Relaxed surfaces of Li2GaRhTi2O8 (P212121)

Miller indices refer to the conventional cell with roughly a = 8.3 Å, b = 8.3 Å, c = 8.3 Å. A slab's termination, or an adsorbate's site, needn't be the most stable one. Unless it was free, the lattice is the bulk crystal's, which may come from another functional.

A (010) slab with H2O added as an adsorbate (4 Ga, 2 H, 8 Li, 33 O, 4 Rh and 8 Ti atoms), relaxed in r2SCAN with the first 15 atoms held:
59
Lattice="8.2704 0 0 0 8.3422 0 0 0 23.0017" pbc="T T F"
Li 1.756 1.51 6.492
O 3.375 0.843 6.929
O 7.132 1.04 7.099
Li 1.085 5.331 7.094
O 3.107 5.398 7.134
O 1.239 7.504 7.116
O 5.154 2.997 7.199
O 0.966 3.094 7.184
Rh 7.183 3.068 7.233
O 7.28 5.091 7.21
O 5.088 7.432 7.199
Ti 5.173 1.023 7.419
Ti 3.096 7.252 7.403
Ga 4.101 4.225 8.123
Ga 0.005 0.014 8.176
Ti 1.126 3.199 9.006
Ti 7.258 5.257 8.976
O 5.094 0.971 9.208
O 1.005 1.193 9.25
O 2.991 3.171 9.229
O 7.32 3.244 9.17
O 0.874 5.069 9.152
O 7.242 7.196 9.197
Rh 5.164 7.289 9.218
O 3.15 7.393 9.199
O 5.238 5.217 9.283
Li 3.092 1.066 9.355
Li 2.03 6.21 10.224
Li 6.146 2.136 10.301
O 1.086 3.118 11.214
O 7.106 5.168 11.25
Li 7.241 7.273 11.162
Rh 1.021 1.053 11.304
O 3.085 1.183 11.317
O 3.22 5.097 11.263
O 5.158 7.177 11.283
O 7.272 0.952 11.361
O 5.019 3.279 11.402
O 0.951 7.354 11.378
Ti 5.162 5.196 11.501
Ti 3.154 3.148 11.566
Ga 4.119 0.007 12.321
Ga 8.135 4.054 12.295
Ti 7.174 1.081 13.155
Ti 1.083 7.479 13.163
O 0.978 0.977 13.328
O 3.178 3.225 13.349
Rh 3.09 5.242 13.335
O 5.118 5.271 13.349
O 5.35 0.849 13.403
O 7.235 2.943 13.419
Li 5.217 3.069 13.443
O 0.965 5.238 13.395
O 2.994 7.312 13.386
O 7.541 7.549 13.715
Li 5.882 6.829 14.134
H 0.966 4.984 14.339
O 2.804 5.314 15.286
H 3.002 4.429 15.616

A (010) slab with H2O added as an adsorbate (4 Ga, 2 H, 8 Li, 33 O, 4 Rh and 8 Ti atoms), relaxed in r2SCAN with the first 15 atoms held:
59
Lattice="8.2704 0 0 0 8.3422 0 0 0 23.0017" pbc="T T F"
Li 1.756 1.51 6.492
O 3.375 0.843 6.929
O 7.132 1.04 7.099
Li 1.085 5.331 7.094
O 3.107 5.398 7.134
O 1.239 7.504 7.116
O 5.154 2.997 7.199
O 0.966 3.094 7.184
Rh 7.183 3.068 7.233
O 7.28 5.091 7.21
O 5.088 7.432 7.199
Ti 5.173 1.023 7.419
Ti 3.096 7.252 7.403
Ga 4.101 4.225 8.123
Ga 0.005 0.014 8.176
Ti 1.118 3.198 9.011
Ti 7.263 5.261 8.975
O 0.873 5.073 9.143
O 5.091 0.971 9.207
O 1.015 1.201 9.232
O 7.322 3.245 9.168
O 7.235 7.195 9.189
Rh 5.161 7.287 9.218
O 3.149 7.389 9.199
Li 3.09 1.057 9.348
O 2.992 3.19 9.253
O 5.232 5.216 9.289
Li 2.033 6.2 10.209
Li 6.153 2.144 10.292
O 1.093 3.13 11.217
O 7.113 5.153 11.248
Li 7.221 7.292 11.157
O 7.278 0.959 11.313
Rh 1.022 1.06 11.292
O 3.092 1.173 11.318
O 3.206 5.118 11.317
O 5.154 7.159 11.288
O 0.95 7.371 11.291
O 5 3.272 11.374
Ti 3.134 3.123 11.541
Ti 5.219 5.172 11.496
Ga 4.121 0.001 12.329
Ga 8.215 4.123 12.37
Ti 7.229 1.078 13.107
Ti 1.045 7.321 13.074
O 0.957 0.903 13.315
O 3.155 3.217 13.335
Rh 3.055 5.234 13.302
O 5.114 5.227 13.331
O 1.006 5.329 13.332
O 5.374 0.825 13.398
O 7.25 2.938 13.382
Li 5.26 3.028 13.374
O 2.987 7.294 13.389
O 7.515 7.493 13.589
Li 5.865 6.855 13.987
H 1.767 5.032 15.348
H 2.896 4.008 15.365
O 2.737 4.968 15.402

A (010) slab with NH3 added as an adsorbate (4 Ga, 3 H, 8 Li, 1 N, 32 O, 4 Rh and 8 Ti atoms), relaxed in r2SCAN with the first 15 atoms held:
60
Lattice="8.2704 0 0 0 8.3422 0 0 0 23.0017" pbc="T T F"
Li 1.756 1.51 6.492
O 3.375 0.843 6.929
O 7.132 1.04 7.099
Li 1.085 5.331 7.094
O 3.107 5.398 7.134
O 1.239 7.504 7.116
O 5.154 2.997 7.199
O 0.966 3.094 7.184
Rh 7.183 3.068 7.233
O 7.28 5.091 7.21
O 5.088 7.432 7.199
Ti 5.173 1.023 7.419
Ti 3.096 7.252 7.403
Ga 4.101 4.225 8.123
Ga 0.005 0.014 8.176
Ti 1.115 3.198 9.01
Ti 7.264 5.268 8.975
O 0.871 5.076 9.145
O 5.088 0.973 9.206
O 1.02 1.199 9.232
O 7.322 3.249 9.167
O 7.234 7.199 9.197
Rh 5.159 7.29 9.221
O 3.146 7.381 9.199
O 2.991 3.194 9.256
O 5.226 5.221 9.296
Li 3.09 1.036 9.357
Li 2.026 6.204 10.216
Li 6.155 2.142 10.283
O 1.098 3.121 11.202
Li 7.209 7.297 11.194
O 7.289 0.983 11.313
Rh 1.03 1.056 11.295
O 3.109 1.132 11.334
O 5.009 3.276 11.343
O 3.182 5.097 11.346
O 7.126 5.151 11.261
O 5.151 7.151 11.285
O 0.952 7.374 11.293
Ti 3.147 3.063 11.516
Ti 5.242 5.165 11.493
Ga 8.255 4.117 12.361
Ga 4.17 8.322 12.386
Ti 7.204 1.093 13.108
Ti 1.036 7.345 13.076
O 0.95 0.915 13.321
O 5.353 0.989 13.35
O 3.135 3.265 13.282
O 5.098 5.208 13.317
Rh 3.047 5.285 13.279
O 1.008 5.357 13.329
Li 5.216 3.019 13.351
O 7.276 2.973 13.413
O 2.982 7.313 13.42
O 7.476 7.516 13.543
Li 6.389 6.218 14.295
H 7.32 4.118 15.105
N 7.202 4.947 15.695
H 8.138 5.209 15.983
H 6.71 4.649 16.529

A (010) slab with NH3 added as an adsorbate (4 Ga, 3 H, 8 Li, 1 N, 32 O, 4 Rh and 8 Ti atoms), relaxed in r2SCAN with the first 15 atoms held:
60
Lattice="8.2704 0 0 0 8.3422 0 0 0 23.0017" pbc="T T F"
Li 1.756 1.51 6.492
O 3.375 0.843 6.929
O 7.132 1.04 7.099
Li 1.085 5.331 7.094
O 3.107 5.398 7.134
O 1.239 7.504 7.116
O 5.154 2.997 7.199
O 0.966 3.094 7.184
Rh 7.183 3.068 7.233
O 7.28 5.091 7.21
O 5.088 7.432 7.199
Ti 5.173 1.023 7.419
Ti 3.096 7.252 7.403
Ga 4.101 4.225 8.123
Ga 0.005 0.014 8.176
Ti 1.128 3.198 9.007
Ti 7.258 5.255 8.977
O 0.874 5.068 9.149
O 5.094 0.971 9.209
O 1.007 1.193 9.247
O 2.991 3.169 9.226
O 7.319 3.242 9.17
O 7.242 7.195 9.197
Rh 5.165 7.289 9.219
O 3.15 7.394 9.199
O 5.24 5.216 9.284
Li 3.094 1.063 9.356
Li 2.038 6.201 10.214
Li 6.145 2.138 10.302
O 1.083 3.12 11.215
O 3.226 5.089 11.249
Li 7.244 7.278 11.154
Rh 1.024 1.056 11.303
O 3.088 1.185 11.32
O 7.103 5.165 11.25
O 5.152 7.176 11.288
O 7.274 0.953 11.362
O 5.022 3.278 11.411
O 0.963 7.353 11.365
Ti 5.162 5.192 11.504
Ti 3.15 3.157 11.562
Ga 4.118 0.013 12.324
Ga 8.138 4.059 12.308
Ti 1.086 7.467 13.147
Ti 7.19 1.086 13.156
O 0.982 0.975 13.324
O 3.175 3.234 13.341
O 5.367 0.804 13.424
O 7.23 2.943 13.425
O 0.943 5.256 13.392
Rh 3.072 5.258 13.353
O 5.11 5.281 13.358
O 3.001 7.327 13.427
Li 5.211 3.089 13.454
O 7.561 7.549 13.71
Li 5.879 6.897 14.031
H 0.983 5.06 14.364
N 2.662 5.266 15.31
H 3.063 4.452 15.765
H 3.061 6.081 15.767

A (010) slab with NH3 added as an adsorbate (4 Ga, 3 H, 8 Li, 1 N, 32 O, 4 Rh and 8 Ti atoms), relaxed in r2SCAN with the first 15 atoms held:
60
Lattice="8.2704 0 0 0 8.3422 0 0 0 23.0017" pbc="T T F"
Li 1.756 1.51 6.492
O 3.375 0.843 6.929
O 7.132 1.04 7.099
Li 1.085 5.331 7.094
O 3.107 5.398 7.134
O 1.239 7.504 7.116
O 5.154 2.997 7.199
O 0.966 3.094 7.184
Rh 7.183 3.068 7.233
O 7.28 5.091 7.21
O 5.088 7.432 7.199
Ti 5.173 1.023 7.419
Ti 3.096 7.252 7.403
Ga 4.101 4.225 8.123
Ga 0.005 0.014 8.176
Ti 1.121 3.197 9.01
Ti 7.264 5.258 8.976
O 0.872 5.072 9.144
O 5.091 0.97 9.207
O 1.015 1.2 9.232
O 2.99 3.187 9.245
O 7.32 3.245 9.168
O 7.236 7.194 9.189
Rh 5.162 7.287 9.221
O 3.149 7.39 9.199
Li 3.092 1.063 9.345
O 5.232 5.216 9.293
Li 2.041 6.189 10.209
Li 6.152 2.146 10.29
Li 7.228 7.289 11.143
O 1.088 3.128 11.218
O 7.279 0.96 11.309
Rh 1.024 1.06 11.291
O 3.09 1.179 11.313
O 3.202 5.103 11.321
O 7.109 5.157 11.253
O 5.15 7.16 11.297
O 0.961 7.371 11.287
O 5.006 3.27 11.381
Ti 5.21 5.163 11.496
Ti 3.126 3.138 11.551
Ga 4.115 0.015 12.32
Ga 8.215 4.127 12.373
Ti 7.253 1.083 13.103
Ti 1.056 7.307 13.068
O 0.967 0.908 13.313
O 3.167 3.23 13.334
O 5.119 5.245 13.341
O 1.006 5.338 13.322
Rh 3.063 5.255 13.337
O 5.39 0.793 13.405
O 7.25 2.939 13.388
Li 5.25 3.011 13.36
O 2.997 7.318 13.419
O 7.54 7.501 13.604
Li 5.856 6.933 13.842
N 2.884 5.227 15.396
H 1.924 4.941 15.573
H 3.509 4.544 15.808
H 3.047 6.139 15.811

A (010) slab (4 Ga, 8 Li, 32 O, 4 Rh and 8 Ti atoms), relaxed in r2SCAN with the first 15 atoms held:
56
Lattice="8.2704 0 0 0 8.3422 0 0 0 23.0017" pbc="T T F"
Li 1.756 1.51 6.492
O 3.375 0.843 6.929
O 7.132 1.04 7.099
Li 1.085 5.331 7.094
O 3.107 5.398 7.134
O 1.239 7.504 7.116
O 5.154 2.997 7.199
O 0.966 3.094 7.184
Rh 7.183 3.068 7.233
O 7.28 5.091 7.21
O 5.088 7.432 7.199
Ti 5.173 1.023 7.419
Ti 3.096 7.252 7.403
Ga 4.101 4.225 8.123
Ga 0.005 0.014 8.176
Ti 1.115 3.198 9.012
Ti 7.265 5.264 8.974
O 0.871 5.076 9.142
O 5.09 0.971 9.206
O 1.019 1.201 9.228
O 7.321 3.248 9.167
O 7.236 7.196 9.193
Rh 5.16 7.287 9.22
O 3.147 7.383 9.2
Li 3.088 1.048 9.345
O 2.99 3.196 9.253
O 5.227 5.217 9.299
Li 2.021 6.205 10.216
Li 6.155 2.144 10.293
O 1.091 3.129 11.21
Li 7.223 7.297 11.169
O 7.282 0.966 11.308
Rh 1.024 1.061 11.29
O 3.099 1.151 11.317
O 3.186 5.101 11.342
O 7.125 5.151 11.254
O 5.151 7.146 11.284
O 0.954 7.377 11.303
O 5.006 3.272 11.368
Ti 3.131 3.085 11.536
Ti 5.25 5.151 11.497
Ga 4.139 8.336 12.337
Ga 8.237 4.122 12.385
Ti 7.231 1.097 13.105
Ti 1.037 7.324 13.09
O 0.952 0.914 13.311
O 3.142 3.256 13.301
O 5.1 5.249 13.327
Rh 3.047 5.28 13.277
O 1.019 5.351 13.31
O 5.374 0.849 13.392
Li 5.223 3.02 13.415
O 7.241 2.951 13.373
O 2.995 7.308 13.411
O 7.508 7.502 13.575
Li 5.899 6.824 14.022
